Relaxed structures from a DFT study of an adlayer of IrCp on Ir(111)

They can include metastable forms and reference structures, such as a clean host or a free molecule. Learned potentials proposed many of the starting structures, and made any amorphous part.

A slab (C30H30Ir156), relaxed in rev-vdW-DF2 with the first 100 atoms held:
216
Lattice="13.643 0 0 -6.8215 11.8152 0 0 0 32.5" pbc="T T F"
Ir 1.364 0.788 6
Ir 4.093 0.788 6
Ir 6.821 0.788 6
Ir 9.55 0.788 6
Ir 12.279 0.788 6
Ir 0 3.151 6
Ir 2.729 3.151 6
Ir 5.457 3.151 6
Ir 8.186 3.151 6
Ir 10.914 3.151 6
Ir -1.364 5.514 6
Ir 1.364 5.514 6
Ir 4.093 5.514 6
Ir 6.822 5.514 6
Ir 9.55 5.514 6
Ir -2.729 7.877 6
Ir 0 7.877 6
Ir 2.729 7.877 6
Ir 5.457 7.877 6
Ir 8.186 7.877 6
Ir -4.093 10.24 6
Ir -1.364 10.24 6
Ir 1.364 10.24 6
Ir 4.093 10.24 6
Ir 6.822 10.24 6
Ir 0 0 8.228
Ir 2.729 0 8.228
Ir 5.457 0 8.228
Ir 8.186 0 8.228
Ir 10.914 0 8.228
Ir -1.364 2.363 8.228
Ir 1.364 2.363 8.228
Ir 4.093 2.363 8.228
Ir 6.822 2.363 8.228
Ir 9.55 2.363 8.228
Ir -2.729 4.726 8.228
Ir 0 4.726 8.228
Ir 2.729 4.726 8.228
Ir 5.457 4.726 8.228
Ir 8.186 4.726 8.228
Ir -4.093 7.089 8.228
Ir -1.364 7.089 8.228
Ir 1.364 7.089 8.228
Ir 4.093 7.089 8.228
Ir 6.821 7.089 8.228
Ir -5.457 9.452 8.228
Ir -2.729 9.452 8.228
Ir 0 9.452 8.228
Ir 2.729 9.452 8.228
Ir 5.457 9.452 8.228
Ir 0 1.575 10.456
Ir 2.729 1.575 10.456
Ir 5.457 1.575 10.456
Ir 8.186 1.575 10.456
Ir 10.914 1.575 10.456
Ir -1.364 3.938 10.456
Ir 1.364 3.938 10.456
Ir 4.093 3.938 10.456
Ir 6.822 3.938 10.456
Ir 9.55 3.938 10.456
Ir -2.729 6.301 10.456
Ir 0 6.301 10.456
Ir 2.729 6.301 10.456
Ir 5.457 6.301 10.456
Ir 8.186 6.301 10.456
Ir -4.093 8.665 10.456
Ir -1.364 8.665 10.456
Ir 1.364 8.665 10.456
Ir 4.093 8.665 10.456
Ir 6.821 8.665 10.456
Ir -5.457 11.027 10.456
Ir -2.729 11.027 10.456
Ir 0 11.027 10.456
Ir 2.729 11.027 10.456
Ir 5.457 11.027 10.456
Ir 1.364 0.788 12.684
Ir 4.093 0.788 12.684
Ir 6.821 0.788 12.684
Ir 9.55 0.788 12.684
Ir 12.279 0.788 12.684
Ir 0 3.151 12.684
Ir 2.729 3.151 12.684
Ir 5.457 3.151 12.684
Ir 8.186 3.151 12.684
Ir 10.914 3.151 12.684
Ir -1.364 5.514 12.684
Ir 1.364 5.514 12.684
Ir 4.093 5.514 12.684
Ir 6.822 5.514 12.684
Ir 9.55 5.514 12.684
Ir -2.729 7.877 12.684
Ir 0 7.877 12.684
Ir 2.729 7.877 12.684
Ir 5.457 7.877 12.684
Ir 8.186 7.877 12.684
Ir -4.093 10.24 12.684
Ir -1.364 10.24 12.684
Ir 1.364 10.24 12.684
Ir 4.093 10.24 12.684
Ir 6.822 10.24 12.684
Ir 0.006 0.009 14.879
Ir 5.452 0.004 14.903
Ir 8.186 0.006 14.89
Ir 10.912 0.008 14.906
Ir 1.377 2.372 14.945
Ir 4.09 2.357 14.907
Ir 6.827 2.372 14.918
Ir 9.544 2.368 14.894
Ir 12.277 2.364 14.903
Ir 0.003 4.738 14.913
Ir 2.735 4.737 14.916
Ir 5.465 4.722 14.898
Ir 8.192 4.716 14.901
Ir 10.909 4.719 14.901
Ir -4.092 7.086 14.914
Ir -1.36 7.082 14.905
Ir 1.367 7.089 14.946
Ir 4.084 7.081 14.902
Ir 6.824 7.081 14.909
Ir 0.011 9.449 14.908
Ir 2.722 9.448 14.892
Ir 5.441 9.441 14.911
Ir -5.449 9.456 14.885
Ir -2.718 9.46 14.944
Ir -4.089 11.814 14.888
Ir 2.722 11.018 17.043
Ir -0.03 1.572 17.062
Ir 2.739 1.558 17.15
Ir 5.463 1.583 17.092
Ir 8.144 1.562 17.112
Ir 10.914 1.578 17.118
Ir -1.36 3.941 17.073
Ir 4.118 3.918 17.084
Ir 1.375 3.951 17.091
Ir -2.718 6.294 17.074
Ir 5.45 6.29 17.058
Ir 8.185 6.297 17.105
Ir -4.106 8.647 17.074
Ir -1.344 8.66 17.081
Ir 4.077 8.662 17.09
Ir 6.819 8.655 17.067
Ir -5.538 10.981 17.093
Ir 5.461 11.031 17.067
Ir -0.008 11.052 17.072
Ir 6.8 3.925 17.164
Ir 9.63 3.954 17.22
Ir -0.02 6.297 17.227
Ir 2.76 6.294 17.243
Ir 1.376 8.699 17.221
Ir -2.707 11.018 17.164
Ir 9.418 2.292 19.241
H 1.655 2.543 19.235
Ir -4.281 11.597 19.169
Ir 8.248 4.706 19.256
Ir 1.345 5.551 19.39
Ir 0.035 7.916 19.372
Ir 2.754 7.892 19.408
H -2.906 8.36 19.417
H 2.675 11.249 19.384
H 7.564 7.575 19.644
H 5.664 7.826 19.591
H 4.618 10.246 19.662
H -1.355 10.54 19.698
C 1.483 3.386 19.901
H 5.662 5.623 19.932
H 11.795 0.757 20.028
H -0.765 3.537 19.983
C 9.592 0.29 20.055
C -2.031 8.43 20.062
C 7.647 6.656 20.22
C 4.83 8.097 20.222
C 4.249 9.404 20.244
C -1.206 9.599 20.223
C 10.801 0.993 20.404
C 0.205 3.865 20.358
C 6.645 5.644 20.395
H 7.038 10.284 20.365
H 3.583 3.957 20.453
H 7.449 0.638 20.65
C 2.513 4.105 20.596
C 8.498 0.914 20.737
H 0.384 1.151 20.665
C -5.723 10.838 20.676
C 1.19 0.442 20.826
C 8.831 6.234 20.895
H -1.886 6.375 20.95
H -3.882 6.785 20.938
C -1.503 7.389 20.886
H -4.203 9.216 20.983
C -4.441 10.274 20.978
C 4.083 7.258 21.101
C 3.14 9.377 21.132
C 2.545 0.756 21.198
C 7.213 4.594 21.19
C -0.191 9.291 21.169
C 10.459 2.029 21.328
H 4.29 6.221 21.333
C -3.55 11.35 21.305
H 2.942 1.747 21.39
C 0.45 4.833 21.372
H 2.521 10.222 21.401
C 9.043 1.978 21.516
H 6.691 3.694 21.505
C 1.865 4.991 21.516
C 8.575 4.974 21.493
H 0.571 9.976 21.523
C -0.356 7.923 21.565
C 3.019 8.05 21.64
H -2.51 11.255 21.6
H 11.151 2.727 21.795
H -0.309 5.344 21.954
H 9.294 4.432 22.096
H 8.463 2.605 22.181
H 2.355 5.633 22.238
H 0.257 7.396 22.287
H 2.28 7.726 22.364

A slab (C30H30Ir156), relaxed in rev-vdW-DF2 with the first 100 atoms held:
216
Lattice="13.643 0 0 -6.8215 11.8152 0 0 0 32.5" pbc="T T F"
Ir 1.364 0.788 6
Ir 4.093 0.788 6
Ir 6.821 0.788 6
Ir 9.55 0.788 6
Ir 12.279 0.788 6
Ir 0 3.151 6
Ir 2.729 3.151 6
Ir 5.457 3.151 6
Ir 8.186 3.151 6
Ir 10.914 3.151 6
Ir -1.364 5.514 6
Ir 1.364 5.514 6
Ir 4.093 5.514 6
Ir 6.822 5.514 6
Ir 9.55 5.514 6
Ir -2.729 7.877 6
Ir 0 7.877 6
Ir 2.729 7.877 6
Ir 5.457 7.877 6
Ir 8.186 7.877 6
Ir -4.093 10.24 6
Ir -1.364 10.24 6
Ir 1.364 10.24 6
Ir 4.093 10.24 6
Ir 6.822 10.24 6
Ir 0 0 8.228
Ir 2.729 0 8.228
Ir 5.457 0 8.228
Ir 8.186 0 8.228
Ir 10.914 0 8.228
Ir -1.364 2.363 8.228
Ir 1.364 2.363 8.228
Ir 4.093 2.363 8.228
Ir 6.822 2.363 8.228
Ir 9.55 2.363 8.228
Ir -2.729 4.726 8.228
Ir 0 4.726 8.228
Ir 2.729 4.726 8.228
Ir 5.457 4.726 8.228
Ir 8.186 4.726 8.228
Ir -4.093 7.089 8.228
Ir -1.364 7.089 8.228
Ir 1.364 7.089 8.228
Ir 4.093 7.089 8.228
Ir 6.821 7.089 8.228
Ir -5.457 9.452 8.228
Ir -2.729 9.452 8.228
Ir 0 9.452 8.228
Ir 2.729 9.452 8.228
Ir 5.457 9.452 8.228
Ir 0 1.575 10.456
Ir 2.729 1.575 10.456
Ir 5.457 1.575 10.456
Ir 8.186 1.575 10.456
Ir 10.914 1.575 10.456
Ir -1.364 3.938 10.456
Ir 1.364 3.938 10.456
Ir 4.093 3.938 10.456
Ir 6.822 3.938 10.456
Ir 9.55 3.938 10.456
Ir -2.729 6.301 10.456
Ir 0 6.301 10.456
Ir 2.729 6.301 10.456
Ir 5.457 6.301 10.456
Ir 8.186 6.301 10.456
Ir -4.093 8.665 10.456
Ir -1.364 8.665 10.456
Ir 1.364 8.665 10.456
Ir 4.093 8.665 10.456
Ir 6.821 8.665 10.456
Ir -5.457 11.027 10.456
Ir -2.729 11.027 10.456
Ir 0 11.027 10.456
Ir 2.729 11.027 10.456
Ir 5.457 11.027 10.456
Ir 1.364 0.788 12.684
Ir 4.093 0.788 12.684
Ir 6.821 0.788 12.684
Ir 9.55 0.788 12.684
Ir 12.279 0.788 12.684
Ir 0 3.151 12.684
Ir 2.729 3.151 12.684
Ir 5.457 3.151 12.684
Ir 8.186 3.151 12.684
Ir 10.914 3.151 12.684
Ir -1.364 5.514 12.684
Ir 1.364 5.514 12.684
Ir 4.093 5.514 12.684
Ir 6.822 5.514 12.684
Ir 9.55 5.514 12.684
Ir -2.729 7.877 12.684
Ir 0 7.877 12.684
Ir 2.729 7.877 12.684
Ir 5.457 7.877 12.684
Ir 8.186 7.877 12.684
Ir -4.093 10.24 12.684
Ir -1.364 10.24 12.684
Ir 1.364 10.24 12.684
Ir 4.093 10.24 12.684
Ir 6.822 10.24 12.684
Ir 8.177 0.006 14.899
Ir 13.627 0.001 14.859
Ir -1.369 2.369 14.89
Ir 1.367 2.38 14.908
Ir 4.104 2.362 14.902
Ir 6.826 2.367 14.903
Ir 9.534 2.365 14.916
Ir 0 4.737 14.902
Ir 2.739 4.733 14.897
Ir 5.473 4.726 14.902
Ir 8.186 4.72 14.897
Ir 10.909 4.73 14.891
Ir -1.353 7.083 14.901
Ir 1.369 7.087 14.948
Ir 4.09 7.083 14.908
Ir 6.831 7.093 14.928
Ir 9.541 7.085 14.91
Ir 0.01 9.444 14.911
Ir 2.719 9.447 14.914
Ir 5.457 9.433 14.938
Ir -5.451 9.452 14.883
Ir -4.093 11.805 14.888
Ir -1.377 11.805 14.938
Ir 4.087 11.811 14.892
Ir -2.723 9.435 14.96
Ir -2.716 6.314 17.044
Ir -0.001 1.566 17.059
Ir 2.738 1.59 17.058
Ir 5.446 1.579 17.108
Ir 10.924 1.569 17.085
Ir -1.386 3.929 17.072
Ir 1.354 3.945 17.069
Ir 4.106 3.947 17.062
Ir 9.595 3.895 17.108
Ir 5.462 6.306 17.071
Ir 8.186 6.285 17.127
Ir -1.323 8.644 17.111
Ir 4.088 8.669 17.084
Ir 6.872 8.686 17.127
Ir -2.76 11.02 17.146
Ir 0.013 11.015 17.065
Ir -5.474 11.108 17.058
Ir 2.723 11.058 17.084
Ir 5.459 11.052 17.055
Ir 8.218 1.556 17.158
Ir 6.764 3.989 17.242
Ir -0.014 6.268 17.237
Ir 2.752 6.281 17.209
Ir -4.059 8.64 17.171
Ir 1.385 8.69 17.261
Ir 8.345 4.568 19.243
H 5.284 9.574 19.229
Ir -4.859 10.041 19.201
Ir 6.834 2.362 19.254
H 2.597 2.691 19.38
Ir 1.419 5.438 19.368
H -2.819 5.987 19.405
Ir 0.091 7.8 19.43
Ir 2.814 7.805 19.387
H 4.78 0.271 19.591
H -1.365 10.309 19.641
H -0.079 2.83 19.746
H -2.855 8.15 19.675
H 5.619 6.985 19.934
C 4.641 9.016 19.908
H 0.605 11.475 19.901
C 2.082 3.386 20.046
H 8.549 7.37 19.962
C 10.018 5.673 20.072
C 5.508 0.809 20.194
C 0.659 3.456 20.246
C 4.854 7.656 20.327
C -1.943 8.257 20.253
C -1.147 9.449 20.257
H 6.439 11.342 20.325
C 6.895 0.486 20.369
H 1.954 0.873 20.433
C 8.809 6.397 20.375
H 3.113 10.547 20.503
C 3.514 9.542 20.62
H 10.723 3.633 20.71
C -6.25 10.938 20.658
C -5.015 11.65 20.709
C 2.703 4.389 20.847
C 9.978 4.424 20.769
C 5.235 2.021 20.899
H 3.771 4.59 20.885
H 4.271 2.508 20.963
C -1.339 7.321 21.136
H 6.921 8.785 21.141
C -0.047 9.252 21.141
C 7.66 9.577 21.067
C -3.995 10.729 21.148
C 7.483 1.513 21.178
C 0.403 4.484 21.192
C 8.051 5.62 21.311
C 3.893 7.368 21.34
H -2.949 10.972 21.308
H -1.723 6.339 21.378
C -4.605 9.472 21.424
H 0.726 9.973 21.378
H 8.523 1.542 21.492
C 6.439 2.459 21.504
C 8.771 4.408 21.532
C 3.064 8.522 21.518
H -0.573 4.756 21.578
C 1.656 5.078 21.551
C -0.152 7.92 21.66
H 7.095 5.894 21.752
H -4.103 8.583 21.794
H 3.829 6.446 21.906
H 6.52 3.345 22.123
H 8.489 3.612 22.209
H 2.27 8.621 22.248
H 1.794 5.875 22.273
H 0.516 7.458 22.377

A slab (C30H30Ir156), relaxed in rev-vdW-DF2 with the first 100 atoms held:
216
Lattice="13.643 0 0 -6.8215 11.8152 0 0 0 32.5" pbc="T T F"
Ir 1.364 0.788 6
Ir 4.093 0.788 6
Ir 6.821 0.788 6
Ir 9.55 0.788 6
Ir 12.279 0.788 6
Ir 0 3.151 6
Ir 2.729 3.151 6
Ir 5.457 3.151 6
Ir 8.186 3.151 6
Ir 10.914 3.151 6
Ir -1.364 5.514 6
Ir 1.364 5.514 6
Ir 4.093 5.514 6
Ir 6.822 5.514 6
Ir 9.55 5.514 6
Ir -2.729 7.877 6
Ir 0 7.877 6
Ir 2.729 7.877 6
Ir 5.457 7.877 6
Ir 8.186 7.877 6
Ir -4.093 10.24 6
Ir -1.364 10.24 6
Ir 1.364 10.24 6
Ir 4.093 10.24 6
Ir 6.822 10.24 6
Ir 0 0 8.228
Ir 2.729 0 8.228
Ir 5.457 0 8.228
Ir 8.186 0 8.228
Ir 10.914 0 8.228
Ir -1.364 2.363 8.228
Ir 1.364 2.363 8.228
Ir 4.093 2.363 8.228
Ir 6.822 2.363 8.228
Ir 9.55 2.363 8.228
Ir -2.729 4.726 8.228
Ir 0 4.726 8.228
Ir 2.729 4.726 8.228
Ir 5.457 4.726 8.228
Ir 8.186 4.726 8.228
Ir -4.093 7.089 8.228
Ir -1.364 7.089 8.228
Ir 1.364 7.089 8.228
Ir 4.093 7.089 8.228
Ir 6.821 7.089 8.228
Ir -5.457 9.452 8.228
Ir -2.729 9.452 8.228
Ir 0 9.452 8.228
Ir 2.729 9.452 8.228
Ir 5.457 9.452 8.228
Ir 0 1.575 10.456
Ir 2.729 1.575 10.456
Ir 5.457 1.575 10.456
Ir 8.186 1.575 10.456
Ir 10.914 1.575 10.456
Ir -1.364 3.938 10.456
Ir 1.364 3.938 10.456
Ir 4.093 3.938 10.456
Ir 6.822 3.938 10.456
Ir 9.55 3.938 10.456
Ir -2.729 6.301 10.456
Ir 0 6.301 10.456
Ir 2.729 6.301 10.456
Ir 5.457 6.301 10.456
Ir 8.186 6.301 10.456
Ir -4.093 8.665 10.456
Ir -1.364 8.665 10.456
Ir 1.364 8.665 10.456
Ir 4.093 8.665 10.456
Ir 6.821 8.665 10.456
Ir -5.457 11.027 10.456
Ir -2.729 11.027 10.456
Ir 0 11.027 10.456
Ir 2.729 11.027 10.456
Ir 5.457 11.027 10.456
Ir 1.364 0.788 12.684
Ir 4.093 0.788 12.684
Ir 6.821 0.788 12.684
Ir 9.55 0.788 12.684
Ir 12.279 0.788 12.684
Ir 0 3.151 12.684
Ir 2.729 3.151 12.684
Ir 5.457 3.151 12.684
Ir 8.186 3.151 12.684
Ir 10.914 3.151 12.684
Ir -1.364 5.514 12.684
Ir 1.364 5.514 12.684
Ir 4.093 5.514 12.684
Ir 6.822 5.514 12.684
Ir 9.55 5.514 12.684
Ir -2.729 7.877 12.684
Ir 0 7.877 12.684
Ir 2.729 7.877 12.684
Ir 5.457 7.877 12.684
Ir 8.186 7.877 12.684
Ir -4.093 10.24 12.684
Ir -1.364 10.24 12.684
Ir 1.364 10.24 12.684
Ir 4.093 10.24 12.684
Ir 6.822 10.24 12.684
Ir 0.009 0.009 14.882
Ir 2.733 0.001 14.888
Ir 5.451 0.008 14.927
Ir 8.177 0.01 14.904
Ir 10.907 0.005 14.903
Ir 4.098 2.348 14.92
Ir -1.36 2.361 14.916
Ir 1.383 2.374 14.948
Ir 6.827 2.363 14.896
Ir 9.539 2.362 14.902
Ir 0.004 4.737 14.907
Ir 2.731 4.734 14.899
Ir 5.456 4.718 14.889
Ir 8.194 4.711 14.913
Ir 10.912 4.717 14.896
Ir -4.084 7.088 14.895
Ir -1.353 7.079 14.919
Ir 1.367 7.089 14.948
Ir 4.084 7.081 14.902
Ir 6.821 7.081 14.892
Ir -5.445 9.449 14.876
Ir 0.008 9.449 14.913
Ir 5.443 9.442 14.907
Ir 2.719 9.454 14.899
Ir -2.714 9.463 14.952
Ir 4.08 3.939 17.049
Ir -0.018 1.578 17.076
Ir 5.487 1.594 17.124
Ir 10.913 1.569 17.098
Ir -1.365 3.954 17.063
Ir 1.365 3.965 17.105
Ir 6.84 3.998 17.102
Ir -2.749 6.282 17.086
Ir 5.477 6.283 17.066
Ir 8.188 6.314 17.092
Ir -4.114 8.637 17.064
Ir -1.356 8.648 17.09
Ir 4.092 8.655 17.071
Ir 6.824 8.66 17.066
Ir -5.532 10.981 17.069
Ir -0.012 11.02 17.076
Ir 2.717 11.03 17.067
Ir 5.455 11.03 17.053
Ir 8.174 1.498 17.242
Ir 2.731 1.583 17.17
Ir 9.553 3.969 17.154
Ir 2.765 6.297 17.227
Ir 1.379 8.693 17.218
Ir -2.748 11.049 17.169
Ir -0.022 6.294 17.259
Ir 6.906 2.585 19.242
H -2.686 9.209 19.233
Ir -4.459 11.719 19.189
Ir 9.563 2.361 19.254
H 4.396 3.942 19.405
Ir 1.412 5.57 19.419
Ir 0.061 7.934 19.396
Ir 2.796 7.911 19.369
H 4.618 10.297 19.416
H 12.378 1.561 19.578
H -0.055 3.065 19.621
H 2.561 2.811 19.676
H 5.805 7.89 19.748
H -1.997 4.18 19.866
C -1.886 8.912 19.906
H 4.446 1.283 20.005
H -0.614 10.771 19.954
C 5.096 3.438 20.075
C 4.261 9.497 20.066
C 11.565 1.948 20.188
C 2.016 3.557 20.248
C 0.588 3.671 20.244
H 6.789 10.412 20.191
C 11.183 3.322 20.349
C 4.897 8.22 20.252
C -0.814 9.769 20.338
C 5.13 2.034 20.401
H -2.465 6.823 20.492
C -1.792 7.67 20.617
H -4.529 9.109 20.563
C -5.942 10.85 20.583
C 6.183 4.081 20.749
H 6.46 5.13 20.664
C -4.701 10.162 20.768
C 10.639 1.134 20.908
C 3.08 9.534 20.865
H 2.378 10.362 20.913
H 10.677 0.055 20.983
C 1.067 0.407 20.958
H 0.308 1.181 20.961
C 2.53 4.546 21.131
C 0.214 4.727 21.125
C 10.007 3.354 21.167
C 4.125 7.479 21.184
C -3.739 11.123 21.243
C 6.203 1.822 21.327
C 2.425 0.567 21.377
H 3.571 4.693 21.382
H -0.794 5.045 21.358
C -0.099 9.076 21.358
C 9.68 1.988 21.509
C 6.85 3.081 21.518
H 9.486 4.256 21.475
C -0.691 7.783 21.525
H -2.703 10.916 21.493
C 1.423 5.287 21.649
H 4.364 6.489 21.556
C 2.992 8.275 21.554
H 2.873 1.487 21.742
H 6.486 0.873 21.777
H 0.729 9.473 21.933
H 8.869 1.642 22.139
H 7.686 3.278 22.177
H -0.388 7.041 22.254
H 2.23 7.995 22.272
H 1.496 6.095 22.368

A slab (C30H30Ir156), relaxed in rev-vdW-DF2 with the first 100 atoms held:
216
Lattice="13.643 0 0 -6.8215 11.8152 0 0 0 32.5" pbc="T T F"
Ir 1.364 0.788 6
Ir 4.093 0.788 6
Ir 6.821 0.788 6
Ir 9.55 0.788 6
Ir 12.279 0.788 6
Ir 0 3.151 6
Ir 2.729 3.151 6
Ir 5.457 3.151 6
Ir 8.186 3.151 6
Ir 10.914 3.151 6
Ir -1.364 5.514 6
Ir 1.364 5.514 6
Ir 4.093 5.514 6
Ir 6.822 5.514 6
Ir 9.55 5.514 6
Ir -2.729 7.877 6
Ir 0 7.877 6
Ir 2.729 7.877 6
Ir 5.457 7.877 6
Ir 8.186 7.877 6
Ir -4.093 10.24 6
Ir -1.364 10.24 6
Ir 1.364 10.24 6
Ir 4.093 10.24 6
Ir 6.822 10.24 6
Ir 0 0 8.228
Ir 2.729 0 8.228
Ir 5.457 0 8.228
Ir 8.186 0 8.228
Ir 10.914 0 8.228
Ir -1.364 2.363 8.228
Ir 1.364 2.363 8.228
Ir 4.093 2.363 8.228
Ir 6.822 2.363 8.228
Ir 9.55 2.363 8.228
Ir -2.729 4.726 8.228
Ir 0 4.726 8.228
Ir 2.729 4.726 8.228
Ir 5.457 4.726 8.228
Ir 8.186 4.726 8.228
Ir -4.093 7.089 8.228
Ir -1.364 7.089 8.228
Ir 1.364 7.089 8.228
Ir 4.093 7.089 8.228
Ir 6.821 7.089 8.228
Ir -5.457 9.452 8.228
Ir -2.729 9.452 8.228
Ir 0 9.452 8.228
Ir 2.729 9.452 8.228
Ir 5.457 9.452 8.228
Ir 0 1.575 10.456
Ir 2.729 1.575 10.456
Ir 5.457 1.575 10.456
Ir 8.186 1.575 10.456
Ir 10.914 1.575 10.456
Ir -1.364 3.938 10.456
Ir 1.364 3.938 10.456
Ir 4.093 3.938 10.456
Ir 6.822 3.938 10.456
Ir 9.55 3.938 10.456
Ir -2.729 6.301 10.456
Ir 0 6.301 10.456
Ir 2.729 6.301 10.456
Ir 5.457 6.301 10.456
Ir 8.186 6.301 10.456
Ir -4.093 8.665 10.456
Ir -1.364 8.665 10.456
Ir 1.364 8.665 10.456
Ir 4.093 8.665 10.456
Ir 6.821 8.665 10.456
Ir -5.457 11.027 10.456
Ir -2.729 11.027 10.456
Ir 0 11.027 10.456
Ir 2.729 11.027 10.456
Ir 5.457 11.027 10.456
Ir 1.364 0.788 12.684
Ir 4.093 0.788 12.684
Ir 6.821 0.788 12.684
Ir 9.55 0.788 12.684
Ir 12.279 0.788 12.684
Ir 0 3.151 12.684
Ir 2.729 3.151 12.684
Ir 5.457 3.151 12.684
Ir 8.186 3.151 12.684
Ir 10.914 3.151 12.684
Ir -1.364 5.514 12.684
Ir 1.364 5.514 12.684
Ir 4.093 5.514 12.684
Ir 6.822 5.514 12.684
Ir 9.55 5.514 12.684
Ir -2.729 7.877 12.684
Ir 0 7.877 12.684
Ir 2.729 7.877 12.684
Ir 5.457 7.877 12.684
Ir 8.186 7.877 12.684
Ir -4.093 10.24 12.684
Ir -1.364 10.24 12.684
Ir 1.364 10.24 12.684
Ir 4.093 10.24 12.684
Ir 6.822 10.24 12.684
Ir 0.002 0.001 14.912
Ir 5.453 0 14.884
Ir 1.353 2.36 14.885
Ir 4.101 2.357 14.879
Ir 6.825 2.366 14.892
Ir 9.544 2.363 14.912
Ir 12.268 2.375 14.926
Ir -2.719 4.738 14.933
Ir -0.004 4.73 14.893
Ir 2.723 4.735 14.893
Ir 5.467 4.731 14.904
Ir 8.189 4.741 14.916
Ir -1.371 7.073 14.922
Ir 1.347 7.095 14.93
Ir 4.092 7.083 14.915
Ir 6.836 7.095 14.904
Ir 9.538 7.095 14.909
Ir -2.739 9.443 14.912
Ir 5.469 9.445 14.907
Ir 8.19 9.436 14.898
Ir 0 9.46 14.903
Ir 2.73 9.454 14.901
Ir -4.095 11.805 14.902
Ir 1.375 11.812 14.921
Ir 4.088 11.813 14.901
Ir 0.003 1.569 17.058
Ir 2.74 1.575 17.064
Ir 5.468 1.571 17.073
Ir 10.907 1.569 17.11
Ir 1.446 3.888 17.075
Ir 4.101 3.921 17.058
Ir 6.836 3.901 17.08
Ir 9.556 3.952 17.072
Ir -2.77 6.328 17.114
Ir 2.735 6.307 17.066
Ir 5.467 6.293 17.081
Ir -1.371 8.653 17.053
Ir 1.371 8.686 17.122
Ir 4.093 8.671 17.068
Ir -5.445 11.024 17.075
Ir -2.691 11.039 17.071
Ir -0.024 11.045 17.122
Ir 5.444 11.023 17.064
Ir 8.181 1.591 17.163
Ir -1.353 3.94 17.169
Ir 0.006 6.314 17.165
Ir 6.79 8.686 17.203
Ir 8.162 6.267 17.267
Ir -4.069 8.704 17.251
Ir 2.766 10.995 17.253
Ir 0.35 4.617 19.182
Ir 9.538 0.765 19.281
H 4.318 5.238 19.28
Ir 1.238 10.344 19.267
H 0.137 0.475 19.351
Ir 6.689 7.147 19.382
Ir 9.424 7.174 19.433
H -1.249 8.947 19.403
Ir 8.098 9.533 19.363
H 11.52 2.916 19.635
H -1.294 6.795 19.646
H 10.835 4.649 19.67
H 2.801 0.291 19.785
C 4.913 5.86 19.946
H 1.007 7.526 19.926
H 3.837 7.843 19.877
H 8.855 3.451 19.968
C -6.198 11.585 20.027
C -0.438 9.237 20.074
C 10.804 2.349 20.227
H 2.732 3.288 20.181
C -2.198 6.705 20.239
C -3.009 5.522 20.273
C 4.629 7.226 20.303
C -4.782 11.492 20.266
C 9.411 2.632 20.418
C 0.761 8.491 20.361
C 1.842 3.774 20.578
H 6.51 4.438 20.613
H 0.372 2.083 20.731
C 6.061 5.426 20.683
C 0.587 3.139 20.848
H 2.482 5.921 20.797
H 5.716 10.401 20.807
C -0.384 10.47 20.801
C 6.786 10.589 20.806
H -1.123 11.267 20.765
C 11.115 1.134 20.911
C 1.703 5.171 20.88
H 12.091 0.671 20.963
C -2.779 7.663 21.116
C 8.857 1.576 21.216
C 9.55 5.745 21.169
C -4.567 10.462 21.22
C -0.327 4.146 21.308
C 0.363 5.391 21.338
C 5.57 7.611 21.3
H -2.383 8.646 21.336
C 1.531 9.241 21.311
H 8.773 5.036 21.426
C 9.928 0.654 21.52
H 7.819 1.511 21.532
C 6.46 6.51 21.528
C 7.803 9.883 21.538
H -1.356 3.981 21.615
H -3.608 10.175 21.635
C 0.823 10.454 21.564
H -0.051 6.339 21.666
C -3.966 7.086 21.661
H 2.482 8.943 21.747
H 5.583 8.56 21.824
H 3.055 11.571 22.125
H 7.255 6.483 22.263
H 7.634 9.086 22.252
H 1.115 11.229 22.261
H 9.024 7.57 22.378
